Relaxed surfaces of ThCuAs2 (P4/nmm)

Miller indices refer to the conventional cell with roughly a = 4.0 Å, c = 10.0 Å. A slab's termination, or an adsorbate's site, needn't be the most stable one. Unless it was free, the lattice is the bulk crystal's, which may come from another functional.

A (102) slab (12 As, 6 Cu and 6 Th atoms), relaxed in RPBE:
24
Lattice="4.1017 0 0 0 12.8418 0 0 0 23.5093" pbc="T T F"
As 1.025 4.354 7.769
Th 1.025 1.38 8.122
Cu 1.025 10.784 8.232
As 1.025 8.384 8.462
As 3.076 12.094 8.685
Th 3.076 6.291 9.248
As 3.076 3.267 9.273
Cu 3.076 9.513 9.445
As 1.025 1.88 10.937
Cu 1.025 8.252 11.013
Th 1.025 11.587 11.131
As 1.025 5.715 11.459
As 3.076 9.487 12.05
Th 3.076 3.616 12.379
Cu 3.076 6.95 12.496
As 3.076 0.481 12.572
Cu 1.025 5.689 14.064
As 1.025 11.935 14.236
Th 1.025 8.912 14.261
As 1.025 3.108 14.825
As 3.076 6.819 15.047
Cu 3.076 4.419 15.277
Th 3.076 0.98 15.387
As 3.076 10.848 15.74

A (102) slab with H added as an adsorbate (24 As, 12 Cu, 1 H and 12 Th atoms), relaxed in RPBE with the first 26 atoms held:
49
Lattice="8.2035 0 0 0 12.8418 0 0 0 23.5093" pbc="T T F"
As 1.025 4.354 6.519
As 5.127 4.354 6.519
Th 1.025 1.38 6.872
Th 5.127 1.38 6.872
Cu 1.025 10.784 6.982
Cu 5.127 10.784 6.982
As 1.025 8.384 7.212
As 5.127 8.384 7.212
As 3.076 12.094 7.435
As 7.178 12.094 7.435
As 3.076 3.267 8.023
As 7.178 3.267 8.023
Th 3.076 6.291 7.998
Th 7.178 6.291 7.998
Cu 3.076 9.513 8.195
Cu 7.178 9.513 8.195
As 1.025 1.88 9.687
As 5.127 1.88 9.687
Cu 1.025 8.252 9.763
Cu 5.127 8.252 9.763
Th 1.025 11.587 9.881
Th 5.127 11.587 9.881
As 1.025 5.715 10.209
As 5.127 5.715 10.209
As 3.076 9.487 10.8
As 7.178 9.487 10.8
Th 3.081 3.593 11.131
Th 7.174 3.593 11.131
Cu 3.077 6.947 11.25
Cu 7.177 6.947 11.25
As 3.077 0.462 11.386
As 7.178 0.462 11.386
Cu 1.025 5.73 12.814
Cu 5.127 5.7 12.828
As 1.025 11.97 12.917
Th 1.025 8.931 13.018
Th 5.127 8.935 13.018
As 5.127 11.978 13.033
As 1.025 3.18 13.468
As 5.127 3.09 13.606
As 3.077 6.841 13.802
As 7.177 6.841 13.802
Cu 3.097 4.441 14.016
Cu 7.157 4.441 14.016
Th 2.957 1.009 14.246
Th 7.298 1.009 14.246
As 3.085 10.843 14.478
As 7.169 10.843 14.478
H 1.025 0.874 15.487

A (102) slab with N added as an adsorbate (24 As, 12 Cu, 1 N and 12 Th atoms), relaxed in RPBE with the first 26 atoms held:
49
Lattice="8.2035 0 0 0 12.8418 0 0 0 23.5093" pbc="T T F"
As 1.025 4.354 6.519
As 5.127 4.354 6.519
Th 1.025 1.38 6.872
Th 5.127 1.38 6.872
Cu 1.025 10.784 6.982
Cu 5.127 10.784 6.982
As 1.025 8.384 7.212
As 5.127 8.384 7.212
As 3.076 12.094 7.435
As 7.178 12.094 7.435
As 3.076 3.267 8.023
As 7.178 3.267 8.023
Th 3.076 6.291 7.998
Th 7.178 6.291 7.998
Cu 3.076 9.513 8.195
Cu 7.178 9.513 8.195
As 1.025 1.88 9.687
As 5.127 1.88 9.687
Cu 1.025 8.252 9.763
Cu 5.127 8.252 9.763
Th 1.025 11.587 9.881
Th 5.127 11.587 9.881
As 1.025 5.715 10.209
As 5.127 5.715 10.209
As 3.076 9.487 10.8
As 7.178 9.487 10.8
Th 3.082 3.579 11.174
Th 7.172 3.579 11.174
Cu 3.069 6.951 11.249
Cu 7.185 6.951 11.249
As 3.056 0.46 11.422
As 7.198 0.46 11.422
Cu 1.025 5.776 12.838
As 1.025 12.088 12.832
Cu 5.127 5.703 12.859
Th 5.127 8.941 13.033
Th 1.025 8.996 13.04
As 5.127 11.989 13.086
As 1.025 3.242 13.366
As 5.127 3.114 13.6
As 3.067 6.874 13.796
As 7.187 6.874 13.796
Cu 3.102 4.471 14.018
Cu 7.152 4.471 14.018
Th 2.809 1.022 14.54
Th 7.445 1.022 14.54
As 3.17 10.801 14.466
As 7.085 10.801 14.466
N 1.025 0.969 15.645

A (102) slab (24 As, 12 Cu and 12 Th atoms), relaxed in RPBE with the first 26 atoms held:
48
Lattice="8.2035 0 0 0 12.8418 0 0 0 23.5093" pbc="T T F"
As 1.025 4.354 6.519
As 5.127 4.354 6.519
Th 1.025 1.38 6.872
Th 5.127 1.38 6.872
Cu 1.025 10.784 6.982
Cu 5.127 10.784 6.982
As 1.025 8.384 7.212
As 5.127 8.384 7.212
As 3.076 12.094 7.435
As 7.178 12.094 7.435
As 3.076 3.267 8.023
As 7.178 3.267 8.023
Th 3.076 6.291 7.998
Th 7.178 6.291 7.998
Cu 3.076 9.513 8.195
Cu 7.178 9.513 8.195
As 1.025 1.88 9.687
As 5.127 1.88 9.687
Cu 1.025 8.252 9.763
Cu 5.127 8.252 9.763
Th 1.025 11.587 9.881
Th 5.127 11.587 9.881
As 1.025 5.715 10.209
As 5.127 5.715 10.209
As 3.076 9.487 10.8
As 7.178 9.487 10.8
Th 3.076 3.616 11.13
Th 7.178 3.616 11.13
Cu 3.076 6.947 11.246
Cu 7.178 6.947 11.246
As 3.076 0.481 11.325
As 7.178 0.481 11.325
Cu 1.025 5.686 12.824
Cu 5.127 5.686 12.823
Th 1.025 8.908 13.007
Th 5.127 8.908 13.006
As 1.025 11.933 12.986
As 5.127 11.933 12.987
As 1.025 3.104 13.572
As 5.127 3.105 13.572
As 3.076 6.815 13.795
As 7.178 6.815 13.795
Cu 3.076 4.409 14.016
Cu 7.178 4.409 14.016
Th 3.077 0.975 14.142
Th 7.178 0.975 14.142
As 3.076 10.847 14.49
As 7.179 10.847 14.49
